Relaxed point defects in IrCuNi6 (Fm-3m)

Each is one defect in a periodic cell, named by the atoms that it adds and removes. Nearby atoms may have rearranged, and its site needn't be the most stable one. Unless it was free, the lattice is the bulk crystal's, which may come from another functional.

One interstitial H atom (Cu8HIr8Ni48, net moment 38.7 μB), relaxed in r2SCAN with the lattice free:
65
Lattice="7.1141 0 -7.1141 -7.1141 -7.1141 0 0 7.1141 -7.1141" pbc="T T T"
Cu 0.004 0.011 -10.688
Ni 1.781 1.788 -10.692
Cu 3.565 3.565 -10.691
Ni 5.342 5.348 -10.692
Ni -3.516 -1.768 -8.91
Ni 0.004 -1.768 -8.91
Ni -1.772 0.014 -8.911
Ni 1.783 0.011 -8.91
Ni 0.001 1.788 -8.911
Ni 3.565 1.788 -8.908
Ni 1.783 3.531 -8.91
Ni 5.342 3.564 -8.908
H 1.783 5.346 -8.91
Ir -0.002 -7.097 -7.124
Ir -3.546 -3.553 -7.124
Cu 0.004 -3.546 -7.131
Ni -5.331 -1.768 -7.094
Ni -1.772 -1.769 -7.127
Ni 1.783 -1.768 -7.131
Cu -3.549 0.014 -7.128
Ir 0.004 0.011 -7.131
Cu 3.561 0.011 -7.131
Ni -1.774 1.789 -7.129
Ni 1.784 1.788 -7.127
Ni 5.34 1.789 -7.132
Cu 0.001 3.565 -7.128
Ni 0.005 -5.325 -5.352
Ni -1.774 -3.545 -5.352
Ni 1.781 -3.55 -5.354
Ni -3.549 -1.769 -5.351
Ni 0.001 -1.769 -5.354
Ni 3.565 -1.766 -5.354
Ni -5.333 0.014 -5.351
Ni -1.774 0.013 -5.352
Ni 1.784 0.014 -5.354
Ni 5.34 0.01 -5.352
Ni -3.551 1.789 -5.352
Ni 0.002 1.789 -5.352
Ni 3.56 1.789 -5.352
Ni -1.774 3.566 -5.352
Ni 1.784 3.564 -5.351
Ni 0.001 5.348 -5.351
Ir -3.546 -7.097 -3.581
Ni -1.774 -5.325 -3.573
Ir -0.002 -3.553 -3.581
Cu -3.553 -3.546 -3.574
Ni -5.331 -1.768 -3.574
Ni -1.776 -1.769 -3.578
Ni 1.783 -1.768 -3.611
Ir -3.552 0.011 -3.574
Cu 0.001 0.014 -3.577
Ni -1.774 1.789 -3.576
Ni 1.784 1.791 -3.578
Ir 0.004 3.568 -3.574
Ni -5.331 -7.066 -1.795
Ni -3.549 -5.323 -1.797
Ni -5.331 -3.547 -1.795
Ni -1.776 -3.55 -1.797
Ni -3.552 -1.768 -1.795
Ni -0.033 -1.768 -1.795
Ni -1.776 0.014 -1.794
Ni 0.001 1.791 -1.794
Ni -5.333 -5.323 -0.013
Ir -3.552 -3.546 -0.017
Ni -1.776 -1.766 -0.013
